Relaxed surfaces of MgOHBr (P-3m1)

Miller indices refer to the conventional cell with roughly a = 3.5 Å, c = 10.7 Å. A slab's termination, or an adsorbate's site, needn't be the most stable one. Unless it was free, the lattice is the bulk crystal's, which may come from another functional.

A (10-10) slab (8 Br, 8 H, 8 Mg and 8 O atoms), relaxed in r2SCAN+rVV10 with the first 14 atoms held:
32
Lattice="3.4865 0 0 0 10.9745 0 0 0 28.4104" pbc="T T F"
H 1.743 0.276 12.192
O 1.743 1.242 12.192
Br 1.743 7.153 12.192
Br 0 3.822 13.199
O 0 9.733 13.199
H 0 10.699 13.199
Mg 1.743 2.202 14.205
Mg 1.743 8.773 14.205
H 0 0.276 15.212
O 0 1.242 15.212
Br 0 7.153 15.212
Br 1.743 3.822 16.218
O 1.743 9.733 16.218
H 1.743 10.699 16.218
Br 0 1.867 6.471
Mg 1.743 1.771 8.285
H 0 0.048 9.446
O 0 1.011 9.483
Br 1.743 3.716 9.912
H 1.743 10.599 10.257
O 1.743 9.713 10.63
Mg 0 2.123 11.216
Mg 0 8.905 11.336
Mg 0 2.069 17.074
Mg 0 8.852 17.195
O 1.743 1.262 17.781
H 1.743 0.375 18.153
Br 1.743 7.258 18.499
O 0 9.964 18.927
H 0 10.927 18.965
Mg 1.743 9.203 20.125
Br 0 9.107 21.939

A (0001) slab (2 Br, 2 H, 2 Mg and 2 O atoms), relaxed in r2SCAN+rVV10:
8
Lattice="3.4865 0 0 -1.7432 3.0194 0 0 0 21.9637" pbc="T T F"
Br 0 2.013 7.16
Mg 0 0 8.78
O 1.743 1.006 9.74
H 1.743 1.006 10.706
H 0 2.013 11.258
O 0 2.013 12.224
Mg 0 0 13.183
Br 1.743 1.006 14.804

A (01-11) slab (8 Br, 8 H, 8 Mg and 8 O atoms), relaxed in r2SCAN+rVV10 with the first 16 atoms held:
32
Lattice="3.4865 0 0 -1.7432 11.3822 0 0 0 29.9332" pbc="T T F"
Mg 1.743 10.861 12.639
O 1.743 3.066 12.696
H 1.743 2.135 12.953
Br 0 5.821 12.982
Br 0 9.566 14.04
H 0 1.87 14.069
O 0 0.939 14.326
Mg 1.743 4.526 14.383
Mg 1.743 0.28 15.551
O 0 3.867 15.608
H 0 2.936 15.864
Br 1.743 6.622 15.894
H 1.743 2.671 16.981
Br 1.743 10.367 16.951
O 1.743 1.74 17.237
Mg 0 5.327 17.294
Br 0 2.087 7.029
Mg 1.743 2.507 8.794
Br 1.743 4.815 9.842
O 0 2.094 10.156
H 0 1.154 10.364
H 1.743 0.883 11.208
Mg 0 3.63 11.523
O 1.743 0.098 11.763
O 1.743 4.708 18.171
Mg 0 1.175 18.41
H 1.743 3.923 18.726
H 0 3.652 19.569
O 0 2.711 19.777
Br 0 11.373 20.092
Mg 1.743 2.299 21.139
Br 0 2.719 22.904
